Relaxed crystal structures

KBa12Ag5 (Immm), relaxed in r2SCAN:
{"group": "Immm", "cell": {"a": 11.67, "b": 12.046, "c": 12.598}, "sites": [["K", "2a", 0, 0, 0], ["Ba", "8l", 0, 0.187, 0.3013], ["Ba", "8m", 0.3174, 0, 0.1771], ["Ba", "8n", 0.2043, 0.3266, 0], ["Ag", "2c", 0.5, 0.5, 0], ["Ag", "4h", 0, 0.3747, 0.5], ["Ag", "4j", 0.5, 0, 0.3849]]}

AgMnInTe3 (Cm), relaxed in r2SCAN:
{"group": "Cm", "cell": {"a": 15.035, "b": 4.539, "c": 6.448, "beta": 115.27}, "sites": [["Ag", "2a", 0, 0, 0], ["Mn", "2a", 0.3366, 0, 0.3389], ["In", "2a", 0.6664, 0, 0.6844], ["Te", "2a", 0.1703, 0, 0.419], ["Te", "2a", 0.4956, 0, 0.7483], ["Te", "2a", 0.8359, 0, 0.1022]]}

AgMnInTe3 (I-42d), relaxed in r2SCAN:
{"group": "I-42d", "cell": {"a": 6.457, "c": 38.114}, "sites": [["Mn", "4a", 0, 0, 0], ["Mn", "4b", 0, 0, 0.5], ["Ag", "8c", 0, 0, 0.1687], ["In", "8c", 0, 0, 0.3334], ["Te", "8d", 0.2405, 0.25, 0.125], ["Te", "16e", 0.2507, 0.7521, 0.0396]]}

Ag2MnGeTe4 (I-42m), relaxed in r2SCAN:
{"group": "I-42m", "cell": {"a": 6.267, "c": 12.783}, "sites": [["Ag", "4d", 0, 0.5, 0.25], ["Mn", "2a", 0, 0, 0], ["Ge", "2b", 0, 0, 0.5], ["Te", "8i", 0.2408, 0.2408, 0.3794]]}

AgCuVO4 (Pnma), relaxed in r2SCAN:
{"group": "Pnma", "cell": {"a": 9.169, "b": 6.761, "c": 5.382}, "sites": [["Ag", "4c", 0.1383, 0.25, 0.48], ["Cu", "4a", 0, 0, 0], ["V", "4c", 0.3101, 0.25, 0.9372], ["O", "4c", 0.1133, 0.25, 0.9223], ["O", "4c", 0.3716, 0.25, 0.2309], ["O", "8d", 0.1246, 0.5483, 0.2795]]}

AgVS2 (P63/mmc), relaxed in r2SCAN:
{"group": "P6_3/mmc", "cell": {"a": 3.252, "c": 15.309}, "sites": [["Ag", "2a", 0, 0, 0], ["V", "2c", "1/3", "2/3", 0.25], ["S", "4e", 0, 0, 0.1565]]}

AgCr2Te4 (Fd-3m), relaxed in r2SCAN:
{"group": "Fd-3m", "origin": 2, "cell": {"a": 11.49}, "sites": [["Ag", "8a", 0.125, 0.125, 0.125], ["Cr", "16d", 0.5, 0.5, 0.5], ["Te", "32e", 0.2622, 0.2622, 0.2622]]}
